Relaxed surfaces of Sc10Sb3Ga3 (Amm2)

Miller indices refer to the conventional cell with roughly a = 6.0 Å, b = 14.2 Å, c = 8.2 Å. A slab's termination, or an adsorbate's site, needn't be the most stable one. Unless it was free, the lattice is the bulk crystal's, which may come from another functional.

A (011) slab (6 Ga, 6 Sb and 20 Sc atoms), relaxed in r2SCAN with the first 12 atoms held:
32
Lattice="6.0035 0 0 0 8.2118 0 0 0 27.4616" pbc="T T F"
Sb 0 1.612 11.812
Sb 3.002 6.626 11.767
Sc 1.477 4.146 12.156
Sc 4.527 4.146 12.156
Sc 3.002 1.025 12.828
Sc 0 7.148 12.905
Sb 3.002 3.252 14.557
Ga 0 4.985 14.563
Sc 0 2.006 14.675
Sc 3.002 6.302 14.662
Sc 0 7.271 16.238
Sc 3.002 0.909 16.288
Sb 3.002 7.097 7.281
Sc 3.002 1.806 7.547
Sc 0 6.44 7.527
Ga 0 1.089 7.655
Sc 0 3.155 9.276
Sc 3.002 5.067 9.271
Sc 1.484 0.025 9.74
Sc 4.52 0.025 9.74
Ga 3.002 2.518 10.199
Ga 0 5.732 10.168
Sc 1.478 4.149 16.989
Sc 4.526 4.149 16.989
Ga 0 1.632 17.321
Ga 3.002 6.597 17.33
Sc 1.501 0.012 19.112
Sc 4.502 0.012 19.112
Sb 3.002 2.551 19.266
Sb 0 5.693 19.321
Sc 0 2.883 19.77
Sc 3.002 5.355 19.775

A (231) slab (15 Ga, 15 Sb and 50 Sc atoms), relaxed in r2SCAN with the first 22 atoms held:
80
Lattice="10.1723 0 0 -0.0132 14.2138 0 0 0 25.9934" pbc="T T F"
Sc 6.351 8.866 11.186
Sc 6.257 5.407 11.257
Ga 1.147 7.132 11.274
Sb 4.841 0.032 12.296
Sc 9.844 12.565 12.349
Sc 9.757 1.684 12.419
Ga 4.225 4.299 12.744
Sb 4.243 9.929 12.727
Sc 3.981 7.034 12.92
Sc 6.462 2.434 12.999
Sc 1.351 4.798 12.955
Sc 8.915 7.021 13.032
Sc 1.341 9.54 12.959
Sc 6.459 11.905 12.994
Ga 8.631 4.318 13.241
Sb 8.596 9.885 13.263
Sc 3.043 1.761 13.609
Ga 8.011 0.026 13.697
Sc 2.936 12.516 13.68
Sb 1.52 7.14 14.72
Sc 6.536 5.459 14.772
Sc 6.436 8.793 14.843
Sb 1.329 0.023 7.443
Sb 0.598 9.844 7.728
Sc 6.357 1.742 7.846
Sc 6.452 12.613 7.944
Sc 2.828 2.474 7.989
Sc 7.93 4.582 8.016
Ga 0.576 4.255 8.067
Sc 7.903 9.679 8.117
Sc 2.72 11.854 8.13
Sb 5.014 9.934 8.192
Sc 0.74 7.001 8.328
Ga 5.077 4.254 8.396
Sc 5.152 7.004 8.476
Sc 9.647 1.733 8.739
Ga 4.446 0.029 8.821
Sc 9.678 12.504 8.911
Sb 8.019 7.125 9.534
Sc 2.975 5.411 10.013
Sc 2.881 8.845 9.985
Sb 7.547 2.834 10.348
Ga 7.562 11.411 10.348
Sc 4.6 2.41 10.528
Sc 9.743 9.454 10.547
Sc 4.622 11.887 10.511
Sc 2.02 14.14 10.545
Sc 9.684 4.876 10.597
Sc 7.329 14.15 10.601
Sb 1.68 2.799 10.767
Ga 1.744 11.428 10.817
Ga 0.895 11.403 15.149
Sb 0.953 2.842 15.179
Sc 0.672 14.152 15.35
Sc 8.231 2.335 15.431
Sc 3.206 4.838 15.392
Sc 3.13 9.525 15.448
Sc 8.199 11.961 15.439
Sc 5.536 14.151 15.377
Ga 5.28 11.43 15.65
Sb 5.308 2.817 15.653
Sc 9.808 5.371 16.048
Sc 9.926 8.929 16.083
Ga 4.799 7.132 16.354
Sc 3.074 12.512 17.048
Sc 3.094 1.751 17.197
Sb 8.533 0.045 17.431
Sc 7.566 7.023 17.468
Ga 7.741 4.251 17.606
Sc 2.143 7.015 17.689
Sc 4.947 9.517 17.807
Sb 7.807 9.97 17.82
Sc 4.921 4.747 17.901
Sc 0.006 11.782 17.886
Sc 10.13 2.62 18.035
Ga 2.162 4.317 17.977
Sc 6.264 12.55 18.082
Ga 1.188 0.049 18.235
Sc 6.394 1.837 18.214
Sb 2.107 9.837 18.289

A (101) slab (15 Ga, 15 Sb and 50 Sc atoms), relaxed in r2SCAN with the first 22 atoms held:
80
Lattice="10.1657 0 0 0 14.2281 0 0 0 25.9745" pbc="T T F"
Sc 0.97 5.342 11.221
Sc 0.97 8.886 11.221
Ga 6.003 7.114 11.257
Sb 9.668 0 12.295
Sc 4.483 1.627 12.37
Sc 4.483 12.601 12.37
Ga 9.104 4.297 12.707
Ga 9.104 9.931 12.707
Sc 1.156 2.367 12.915
Sc 8.855 7.114 12.89
Sc 1.156 11.861 12.915
Sc 6.267 4.747 12.954
Sc 3.638 7.114 12.988
Sc 6.267 9.481 12.954
Sb 3.327 4.322 13.215
Sb 3.327 9.906 13.215
Sc 7.826 1.772 13.643
Sc 7.826 12.456 13.643
Ga 2.693 0 13.68
Sb 6.358 7.114 14.717
Sc 1.173 5.487 14.792
Sc 1.173 8.741 14.792
Sb 6.134 0 7.432
Sc 1.153 1.637 7.913
Sc 1.153 12.591 7.913
Sc 7.616 2.38 7.962
Sc 7.616 11.848 7.962
Ga 5.52 4.286 8.073
Sb 9.899 4.269 8.119
Sc 2.702 4.483 8.077
Sc 2.702 9.745 8.077
Ga 5.52 9.942 8.073
Sb 9.899 9.959 8.119
Sc 5.595 7.114 8.314
Sc 10.013 7.114 8.424
Ga 9.313 0 8.794
Sc 4.328 1.746 8.839
Sc 4.328 12.482 8.839
Sb 2.643 7.114 9.464
Sc 7.785 5.437 9.948
Sc 7.785 8.791 9.948
Ga 2.254 2.81 10.331
Ga 2.254 11.418 10.331
Sc 6.924 0 10.51
Sc 9.516 2.398 10.512
Sc 4.367 4.881 10.512
Sc 4.367 9.347 10.512
Sc 9.516 11.83 10.512
Sc 2.025 0 10.572
Sb 6.575 2.818 10.743
Sb 6.575 11.41 10.743
Ga 5.798 2.821 15.133
Ga 5.798 11.407 15.133
Sc 5.568 0 15.304
Sc 0.296 0 15.351
Sc 2.968 2.282 15.414
Sc 8.009 4.757 15.361
Sc 8.009 9.471 15.361
Sc 2.968 11.946 15.414
Sb 0.023 2.822 15.611
Sb 0.023 11.406 15.611
Sc 4.544 5.283 16.019
Sc 4.544 8.945 16.019
Ga 9.627 7.114 16.315
Sc 7.924 1.688 17.099
Sc 7.924 12.54 17.099
Sb 3.195 0 17.377
Sc 2.318 7.114 17.436
Ga 2.458 4.247 17.584
Sc 7.032 7.114 17.648
Ga 2.458 9.982 17.584
Sc 9.907 4.773 17.838
Sc 9.907 9.455 17.838
Sc 4.8 2.543 17.88
Sc 4.8 11.685 17.88
Ga 6.022 0 18.201
Sc 1.081 1.81 18.166
Sb 7.041 4.343 18.244
Sb 7.041 9.885 18.244
Sc 1.081 12.418 18.166

A (151) slab (15 Ga, 15 Sb and 50 Sc atoms), relaxed in r2SCAN with the first 24 atoms held:
80
Lattice="10.1657 0 0 -3.7808 14.0467 0 0 0 26.467" pbc="T T F"
Sc 7.444 0.715 11.176
Sc 2.34 6.994 11.413
Sc -1.156 6.064 11.557
Sb 7.118 10.906 11.656
Sc 5.7 2.77 12.383
Ga 3.927 12.1 12.357
Sc 2.372 1.926 12.744
Sc 7.209 8.187 12.804
Ga 1.061 4.908 13.116
Ga 4.372 7.746 13.067
Sc 2.137 10.147 13.097
Sc 1.075 13.508 13.184
Sc 6.292 13.593 13.234
Sc 9.196 3.097 13.265
Sb -0.017 8.197 13.303
Sb 6.838 5.334 13.395
Sc 3.899 4.893 13.629
Sc -1.205 11.171 13.867
Sc 5.465 10.242 14.011
Sb 7.353 1.037 14.11
Ga 4.163 2.231 14.811
Sc 2.155 6.948 14.836
Sc -1.173 6.103 15.198
Sc 3.663 12.364 15.258
Ga 0.73 3.972 7.674
Sc -1.218 8.256 7.654
Sc 5.55 7.82 7.962
Sc 0.357 13.757 8.087
Sb 0.15 10.82 8.203
Sb 7.032 0.009 8.274
Sc 9.229 1.842 8.345
Sc 3.232 5.278 8.25
Ga 4.58 10.418 8.335
Sc 8.115 5.203 8.411
Ga -2.572 13.691 8.357
Sc 2.424 8.775 8.582
Sc -2.815 10.628 8.664
Sc 2.46 2.055 8.979
Sc 5.724 2.745 9.005
Sb 0.572 6.548 9.091
Sc 5.381 12.613 9.797
Ga 7.471 7.943 9.95
Sc 2.205 11.808 10.184
Sc 0.576 3.927 10.486
Ga 7.838 3.578 10.59
Sc 5.684 5.982 10.649
Ga 4.584 0.739 10.7
Sc -0.315 9.425 10.746
Sb 3.523 4.061 10.843
Sc 4.656 9.345 10.81
Sc -1.181 12.932 10.801
Sb 0.315 1.039 10.874
Ga 0.827 11.96 15.488
Sc 2.432 0.267 15.619
Sc 1.314 3.634 15.591
Ga 7.695 9.131 15.613
Sc 6.511 3.709 15.708
Sc 5.669 7.28 15.74
Sb 3.372 9.456 15.923
Sb 6.592 12.435 15.86
Sc 0.404 9.149 16.028
Sc 9.143 1.291 16.404
Sb 3.812 5.192 16.518
Sc 5.72 0.4 16.567
Ga 0.583 6.443 17.235
Sc -1.292 11.193 17.381
Sc 5.588 10.269 17.612
Sc 3.788 2.452 17.719
Sc -1.134 4.301 17.81
Sc -1.937 7.748 17.944
Ga 4.418 13.051 17.897
Ga 0.996 2.343 18
Sc 2.059 11.444 18.01
Sc 2.907 7.748 18.203
Sb 6.719 2.608 18.374
Sb -0.131 13.636 18.492
Sc 5.686 5.424 18.605
Sc -3.061 13.68 18.579
Sc 2.051 4.742 18.801
Sb 0.381 9.339 19

A (211) slab (12 Ga, 12 Sb and 40 Sc atoms), relaxed in r2SCAN with the first 28 atoms held:
64
Lattice="8.2118 0 0 0.0164 15.4297 0 0 0 25.386" pbc="T T F"
Sc 3.105 13.999 10.628
Sc 1.08 6.214 10.658
Sc 8.184 9.657 10.806
Sc 4.07 1.961 10.851
Sc 6.222 4.583 11.347
Ga 3.243 4.686 11.303
Sc 6.041 12.31 11.342
Sb 0.878 12.406 11.301
Sc 4.083 7.478 11.727
Sc 8.197 15.212 11.771
Sc 0.957 3.143 11.955
Sc 3.221 10.812 11.974
Ga 6.574 2.093 12.398
Ga 5.739 9.79 12.406
Sb 2.502 0.674 12.998
Sb 1.602 8.429 12.98
Sc 7.203 7.452 13.393
Sc 5.195 15.096 13.423
Sc 4.07 3.11 13.572
Sc 8.184 10.843 13.616
Sc 1.927 5.763 14.107
Sb 4.976 5.86 14.066
Sc 2.124 13.466 14.112
Ga 7.357 13.568 14.068
Sc 8.18 0.931 14.492
Sc 4.083 8.665 14.536
Sc 7.319 4.265 14.739
Sc 5.071 12.026 14.72
Sb 1.515 5.965 7.334
Sb 2.639 13.598 7.306
Sc 3.796 0.634 8.092
Sc 0.244 8.467 8.064
Sc 7.252 5.031 8.176
Sc 5.18 12.704 8.182
Sb 4.943 3.407 8.309
Ga 7.365 11.148 8.528
Sc 1.977 3.547 8.843
Sc 2.039 11.227 8.768
Sc 0.162 13.95 8.822
Sc 3.919 6.218 8.941
Sc 7.249 1.987 9.51
Sc 5.113 9.726 9.493
Ga 1.578 0.96 9.687
Ga 2.515 8.69 9.677
Sb 6.562 7.194 10.005
Sb 5.785 14.935 9.994
Ga 2.424 11.004 15.348
Ga 1.697 3.291 15.364
Sb 6.603 9.594 15.837
Sc 3.047 0.902 15.923
Sb 5.706 1.901 15.854
Sc 1.089 8.554 15.945
Sc 8.201 12.058 16.45
Sc 4.099 4.367 16.566
Sc 6.129 14.519 16.571
Sc 6.101 6.874 16.674
Ga 3.218 7.085 16.841
Sb 0.895 14.828 17.064
Sc 0.954 5.449 17.158
Sc 3.221 13.056 17.186
Sc 0.047 2.263 17.355
Sc 4.009 9.829 17.359
Ga 6.726 4.469 17.689
Ga 5.621 12.105 17.664

A (100) slab (6 Ga, 6 Sb and 20 Sc atoms), relaxed in r2SCAN with the first 16 atoms held:
32
Lattice="8.2036 0 0 -4.1018 7.114 0 0 0 25.3819" pbc="T T F"
Sc 4.042 2.367 10.403
Sc -0.06 4.747 10.403
Ga 3.253 0 11.928
Sc 6.184 0 11.928
Sc 1.035 1.627 11.928
Sb 6.569 2.792 11.928
Sb 2.467 4.322 11.928
Sc -3.067 5.487 11.928
Sc 4.042 2.367 13.454
Sc -0.06 4.747 13.454
Sc 1.916 0 14.93
Sb 5.01 0 14.93
Sc -0.91 1.772 14.93
Ga 1.607 2.817 14.93
Ga 5.709 4.297 14.93
Sc 3.192 5.342 14.93
Sc 4.043 2.594 7.484
Sc -0.059 4.52 7.484
Sb 4.975 0 8.585
Ga 1.604 2.787 8.827
Ga 5.706 4.328 8.827
Sc -1 1.848 9.113
Sc 3.102 5.266 9.113
Sc 2.018 0 9.199
Sc 4.11 2.429 16.535
Sc 0.008 4.685 16.535
Sc 1.114 1.711 17.646
Sc -2.988 5.403 17.646
Ga 3.227 0 17.684
Sc 6.039 0 17.791
Sb -1.555 2.742 18.042
Sb 2.547 4.372 18.042

A (142) slab (15 Ga, 15 Sb and 50 Sc atoms), relaxed in r2SCAN with the first 24 atoms held:
80
Lattice="10.1723 0 0 3.7784 14.0425 0 0 0 26.4607" pbc="T T F"
Sc 9.732 9.157 11.175
Sc 0.994 1.35 11.327
Sc 4.379 0.46 11.569
Ga 6.383 5.214 11.652
Sb 9.554 6.425 12.356
Sc 11.475 11.213 12.381
Sc 4.722 10.346 12.653
Sc 6.179 2.584 12.816
Ga 9.072 2.094 13.085
Sc 1.273 4.357 13.148
Sb 6.021 13.249 13.177
Sc 2.159 7.821 13.312
Sc 8.18 11.334 13.321
Ga 3.305 2.514 13.353
Sc 7.092 7.924 13.357
Sb 10.373 13.734 13.41
Sc 13.276 13.337 13.627
Sc 4.538 5.53 13.78
Sc 7.922 4.64 14.022
Ga 9.926 9.394 14.105
Sc 1.068 1.351 14.834
Sb 2.925 10.605 14.808
Sc 4.487 0.484 15.105
Sc 9.722 6.764 15.268
Sb 6.378 12.155 7.424
Sc 4.327 2.54 7.648
Sc 7.984 1.958 7.868
Sc 2.922 8.056 7.92
Sb 8.95 4.778 8.113
Sb 3.2 5.158 8.238
Ga 5.866 7.941 8.355
Sc 8.093 10.074 8.371
Sc 8.952 13.623 8.405
Sc 4.063 13.773 8.492
Sc 1.013 3.023 8.624
Ga 10.378 8.407 8.56
Sc 6.08 4.969 8.842
Sc 4.627 10.374 9.011
Sc 11.498 11.222 8.974
Ga 2.793 1.003 9.264
Sc 8.034 6.979 9.806
Sb 6.053 2.228 9.934
Sc 11.32 6.156 10.071
Sc 6.454 12.368 10.394
Ga 9.358 11.995 10.571
Sc 7.92 0.15 10.689
Sb 2.46 9.04 10.662
Sc 4.599 7.115 10.834
Sc 3.543 3.742 10.872
Sc 8.77 3.653 10.853
Sb 6.768 9.437 10.911
Ga 3.562 12.365 10.85
Ga 2.468 6.323 15.523
Sb 5.778 3.389 15.619
Sc 4.747 8.489 15.626
Sc 5.694 11.974 15.724
Sc 10.662 12.069 15.749
Sc 7.947 1.455 15.776
Ga 6.826 6.71 15.818
Sc 2.833 3.564 15.936
Sb 10.047 3.843 15.901
Sc 8.159 9.679 16.284
Ga 13.495 13.525 16.505
Sc 11.445 8.795 16.638
Sb 2.783 0.929 17.388
Sc 4.642 5.476 17.381
Sc 7.863 4.719 17.566
Sc 3.261 10.826 17.861
Sc 8.339 12.61 17.852
Sc 11.5 5.64 18.05
Ga 6.128 10.719 18.075
Sc 10.351 2.14 18.201
Sc 5.443 2.226 18.201
Sb 9.241 7.416 18.179
Ga 10.606 11.033 18.175
Sc 6.36 7.992 18.426
Sb 3.438 7.895 18.477
Sc 11.634 13.634 18.499
Ga 2.936 3.481 18.76
Sc 4.902 13.099 18.803

A (010) slab (6 Ga, 6 Sb and 20 Sc atoms), relaxed in r2SCAN:
32
Lattice="6.0035 0 0 0 8.2036 0 0 0 27.6484" pbc="T T F"
Sb 3.002 5.805 7.331
Ga 0 2.359 7.589
Sc 1.515 0.111 7.997
Sc 4.489 0.111 7.997
Sc 0 4.996 8.418
Sc 3.002 3.072 8.541
Sc 3.002 6.104 10.213
Ga 3.002 0.868 10.295
Sc 0 2.209 10.291
Sb 0 7.261 10.274
Sc 3.002 3.058 11.911
Sc 0 5.006 12.048
Sc 1.476 0.063 12.631
Sc 4.528 0.063 12.631
Sb 3.002 5.735 13.034
Ga 0 2.491 13.095
Sb 3.002 1.633 14.614
Ga 0 6.593 14.554
Sc 1.476 4.164 15.017
Sc 4.528 4.164 15.017
Sc 0 0.904 15.6
Sc 3.002 7.16 15.737
Sc 3.002 2.002 17.436
Sb 0 3.159 17.374
Ga 3.002 4.97 17.353
Sc 0 6.31 17.358
Sc 3.002 7.173 19.108
Sc 0 0.894 19.231
Sc 1.515 4.213 19.651
Sc 4.489 4.213 19.651
Ga 0 6.461 20.06
Sb 3.002 1.704 20.318

A (131) slab (12 Ga, 12 Sb and 40 Sc atoms), relaxed in r2SCAN with the first 23 atoms held:
64
Lattice="10.1657 0 0 -0.2354 10.1696 0 0 0 27.5608" pbc="T T F"
Sc 2.34 7.78 11.795
Sb 0.498 5.576 12.117
Ga 4.372 9.573 12.088
Sb -0.017 9.919 12.461
Sc 0.589 2.66 12.576
Sc 7.209 9.434 12.582
Ga 7.917 2.169 12.725
Sb 3.528 2.55 13.062
Ga 7.473 6.566 13.086
Sc 5.683 4.492 13.333
Sc 5.7 0.968 14.249
Sc 9.01 4.364 14.243
Sc 4.621 7.733 14.228
Sc 2.34 5.3 14.327
Sc 9.838 7.803 14.297
Sc 2.372 0.061 14.396
Sc 9.196 1.072 15.184
Ga 1.061 2.865 15.477
Sb 7.118 9.038 15.507
Sb 6.838 3.211 15.85
Sc 3.899 2.727 15.971
Sc 7.209 6.123 15.965
Ga 4.372 5.632 16.114
Sc 6.941 0.946 7.547
Sc 2.318 3.886 7.604
Sc 6.148 7.516 7.56
Sc 1.212 0.993 7.749
Sc 8.981 8.683 7.742
Sc 9.123 3.46 7.754
Sb 4.16 1.785 8.372
Sc 6.018 4.142 8.58
Ga 8.151 6.003 8.627
Sb 3.776 6.207 8.553
Sc 0.838 6.104 9.149
Sc 3.826 9.091 9.246
Ga 0.962 8.969 9.387
Sb 6.774 9.304 9.736
Ga 0.819 3.134 9.775
Sc 9.169 1.068 10.059
Sc 2.449 0.955 10.791
Sc 8.97 7.641 10.846
Sc 5.861 1.807 10.921
Sc 8.229 4.26 10.893
Sc 3.213 4.397 10.868
Sc 5.655 6.748 10.956
Sb -0.027 6.053 16.537
Ga 3.924 10.038 16.493
Sc 2.152 7.984 16.847
Sc 1.404 1.094 17.602
Sc 6.498 1.034 17.701
Sc 9.105 3.483 17.71
Sc 2.231 4.527 17.712
Sc 5.454 7.829 17.709
Sc 8.92 8.699 17.761
Sc 5.64 4.556 18.422
Ga 7.975 6.161 18.652
Sb 3.822 2.403 18.989
Ga 0.863 9.173 19.33
Sb 3.389 6.682 19.408
Sc 3.609 9.68 19.43
Sc 0.467 6.376 19.589
Ga 0.691 3.33 19.712
Sc 9.286 0.905 19.897
Sb 6.659 9.41 19.881

A (110) slab (12 Ga, 12 Sb and 40 Sc atoms), relaxed in r2SCAN:
64
Lattice="8.2036 0 0 0 15.4428 0 0 0 25.3874" pbc="T T F"
Sb 6.723 3.576 7.306
Ga 5.583 11.474 7.727
Sc 4.076 13.8 7.96
Sc 8.014 5.973 8.125
Sc 3.191 10.499 8.141
Sc 1.074 2.728 8.253
Sb 0.884 8.761 8.262
Ga 3.249 1.104 8.549
Sc 6.069 1.251 8.737
Sc 4.205 3.949 8.822
Sc 6.068 8.989 8.837
Sc 8.105 11.472 8.933
Sc 3.126 7.288 9.467
Sb 6.606 14.004 9.49
Sc 1.072 15.169 9.537
Ga 5.695 6.351 9.69
Ga 1.669 4.884 9.972
Sb 2.424 12.603 10.069
Sc 7.274 3.98 10.596
Sc 5.125 11.58 10.697
Sc 0.005 7.321 10.791
Sc 4.105 14.965 10.873
Sb 4.989 2.345 11.311
Ga 7.328 10.05 11.339
Sc 1.965 2.333 11.367
Sc 2.033 10.074 11.359
Sc 4.01 5.091 11.711
Sc 8.143 12.842 11.753
Sc 7.263 0.709 12.048
Sc 5.135 8.534 11.983
Ga 1.603 15.196 12.407
Sb 2.47 7.497 12.479
Sb 6.572 6.059 12.908
Ga 5.705 13.803 12.98
Sc 3.161 12.848 13.339
Sc 1.033 5.022 13.404
Sc 4.041 0.714 13.635
Sc 8.112 8.465 13.676
Ga 3.227 3.506 14.049
Sc 6.135 3.482 14.028
Sc 6.067 11.223 14.021
Sb 0.887 11.212 14.076
Sc 0.003 14.034 14.514
Sc 4.107 6.235 14.597
Sc 1.023 1.976 14.691
Sc 3.173 9.577 14.791
Sb 6.526 0.954 15.318
Ga 5.77 8.672 15.416
Ga 1.593 7.205 15.697
Sc 7.228 6.268 15.92
Sc 5.174 13.83 15.851
Sb 2.504 14.995 15.897
Sc 4.004 2.085 16.454
Sc 1.967 4.567 16.55
Sc 0.103 9.607 16.565
Sc 1.967 12.305 16.65
Ga 7.351 12.453 16.838
Sb 4.986 4.795 17.125
Sc 5.176 10.828 17.134
Sc 7.293 3.057 17.246
Sc 3.912 7.583 17.262
Sc 8.178 15.199 17.428
Ga 1.482 2.082 17.66
Sb 2.621 9.98 18.081

A (102) slab (12 Ga, 12 Sb and 40 Sc atoms), relaxed in r2SCAN with the first 23 atoms held:
64
Lattice="10.1723 0 0 0.222 10.1699 0 0 0 27.5243" pbc="T T F"
Sc 0.722 0.706 11.745
Sb 9.097 2.854 12.063
Sb 3.052 9.032 12.063
Sc 9.265 5.753 12.503
Sb 8.871 8.68 12.469
Sc 5.954 9.137 12.503
Ga 6.391 6.253 12.712
Ga 5.926 1.857 13.046
Ga 1.986 5.884 13.046
Sc 4.08 3.992 13.301
Sc 7.465 3.992 14.224
Sc 4.154 7.376 14.224
Sc 3.092 0.748 14.267
Sc 0.816 3.075 14.267
Sc 8.331 0.677 14.354
Sc 0.859 8.314 14.354
Sc 7.573 7.41 15.131
Sb 9.681 5.566 15.449
Sb 5.775 9.557 15.449
Sc 5.722 2.287 15.89
Sb 5.328 5.213 15.856
Sc 2.411 5.671 15.89
Ga 2.848 2.787 16.099
Sc 4.567 0.679 7.584
Sc 0.779 4.551 7.584
Sc 7.654 5.161 7.676
Sc 9.915 7.448 7.72
Sc 5.327 7.54 7.676
Sc 7.662 9.75 7.72
Sb 6.685 2.455 8.384
Sb 2.601 6.63 8.384
Sb 2.289 2.239 8.519
Sc 4.431 4.336 8.557
Sc 9.559 2.312 9.146
Sc 2.52 9.506 9.146
Ga 9.844 9.632 9.365
Ga 9.426 5.289 9.74
Ga 5.493 9.308 9.74
Sc 7.58 7.417 10.052
Sc 7.414 0.741 10.791
Sc 0.903 7.396 10.791
Sc 4.136 1.618 10.923
Sc 1.708 4.099 10.923
Sc 6.683 4.203 10.888
Sc 4.348 6.589 10.888
Ga 8.595 2.388 16.46
Ga 2.575 8.541 16.46
Sc 0.508 0.497 16.775
Sc 3.781 0.576 17.616
Sc 0.659 3.767 17.616
Sc 10.046 7.447 17.597
Sc 7.664 9.881 17.597
Sc 7.589 4.844 17.697
Sc 5.009 7.482 17.697
Sc 3.957 3.872 18.454
Sb 6.055 2.012 18.967
Sb 2.144 6.01 18.967
Ga 9.71 9.501 19.289
Sb 1.72 1.683 19.403
Sc 8.957 2.101 19.386
Sc 2.296 8.909 19.386
Ga 9.424 5.229 19.542
Ga 5.434 9.308 19.542
Sc 7.75 7.583 19.794

A (113) slab (15 Ga, 15 Sb and 50 Sc atoms), relaxed in r2SCAN with the first 24 atoms held:
80
Lattice="10.1723 0 0 -3.7651 14.0509 0 0 0 26.4428" pbc="T T F"
Sc 2.189 7.005 11.129
Sc -2.949 13.314 11.38
Sb 5.554 3.126 11.639
Sc 3.7 12.413 11.559
Ga 2.383 4.331 12.353
Sc 0.389 9.129 12.375
Sc 7.266 8.25 12.728
Sc 5.722 0.419 12.765
Sc 0.537 2.32 13.115
Sb 5.916 11.181 13.128
Ga -0.917 14.035 13.088
Ga 8.615 0.423 13.323
Sc -0.452 5.701 13.27
Sc 4.788 5.791 13.338
Sc 3.808 9.315 13.264
Sb 1.563 11.621 13.437
Sc -1.354 11.185 13.58
Sc 7.445 3.444 13.831
Sc 3.922 2.543 14.01
Sb 2.01 7.307 14.09
Ga -1.16 8.512 14.804
Sc -3.154 13.31 14.826
Sc 2.179 4.6 15.216
Sc 3.723 12.431 15.179
Sc 7.365 0.471 7.654
Ga 5.576 10.139 7.654
Sc -1.175 5.995 7.895
Sc 0.31 13.989 7.988
Sb 2.927 2.725 8.089
Sb 8.69 3.067 8.291
Ga 5.987 5.959 8.341
Sc 3.815 8.085 8.393
Sc 2.814 11.469 8.37
Ga 1.532 6.339 8.538
Sc -2.116 11.51 8.452
Sc 0.74 1.023 8.616
Sc 5.782 2.815 8.709
Sc 0.434 9.116 8.939
Sc 7.345 8.363 9.036
Sb 5.408 12.826 9.078
Sc 3.818 4.884 9.845
Ga 5.893 0.142 9.965
Sc 0.627 4.075 10.171
Sc 5.464 10.189 10.412
Sb -0.692 6.957 10.646
Ga 2.543 9.879 10.59
Sc 7.384 5.064 10.676
Sc 0.306 12.166 10.679
Sc 3.112 1.538 10.83
Sc 8.321 1.612 10.867
Sb 5.192 7.307 10.909
Ga -1.791 10.305 10.878
Ga -0.699 4.187 15.504
Sb 6.148 1.336 15.626
Sc 7.215 6.499 15.593
Sc 1.211 9.949 15.738
Sc 6.187 9.858 15.682
Sc 0.267 13.482 15.734
Ga 5.114 4.621 15.795
Sb 1.855 1.714 15.941
Sc 9.075 1.36 15.972
Sc 3.803 7.603 16.368
Sb -1.542 11.45 16.529
Sc 0.395 6.703 16.629
Ga 5.44 12.727 17.225
Sc 7.328 3.479 17.366
Sc 4.066 2.648 17.537
Sc -1.507 8.742 17.783
Sc 3.635 10.565 17.813
Sc 0.394 3.65 18.031
Ga 5.8 8.587 18.041
Sb 2.671 5.351 18.145
Sc 2.932 13.936 18.088
Ga 1.334 8.927 18.157
Sc -2.412 14.006 18.164
Sc 5.545 5.862 18.415
Sb 8.451 5.884 18.506
Sc 0.49 11.551 18.572
Sc 6.832 10.993 18.811
Sb 8.968 1.523 18.991
